Relaxed crystal structures

ZrFeSi (Pnma), relaxed in PBEsol:
{"group": "Pnma", "cell": {"a": 6.401, "b": 3.968, "c": 6.827}, "sites": [["Zr", "4c", -0.0112, 0.25, 0.196], ["Fe", "4c", 0.1537, 0.25, 0.5644], ["Si", "4c", 0.2937, 0.25, 0.8941]]}

CaCoSi (Pnma), relaxed in r2SCAN:
{"group": "Pnma", "cell": {"a": 7.115, "b": 4.247, "c": 6.635}, "sites": [["Ca", "4c", -0.0154, 0.25, 0.1759], ["Co", "4c", 0.1396, 0.25, 0.5721], ["Si", "4c", 0.3149, 0.25, 0.8902]]}

ZrCoSi (Pnma), relaxed in PBEsol:
{"group": "Pnma", "cell": {"a": 6.411, "b": 3.82, "c": 7.042}, "sites": [["Zr", "4c", 0.006, 0.25, 0.1937], ["Co", "4c", 0.1439, 0.25, 0.5693], ["Si", "4c", 0.2834, 0.25, 0.896]]}

Ba2Si (Pnma), relaxed in PBEsol:
{"group": "Pnma", "cell": {"a": 8.272, "b": 5.272, "c": 9.971}, "sites": [["Ba", "4c", 0.0236, 0.25, 0.1726], ["Ba", "4c", 0.146, 0.25, 0.582], ["Si", "4c", 0.2489, 0.25, 0.8958]]}
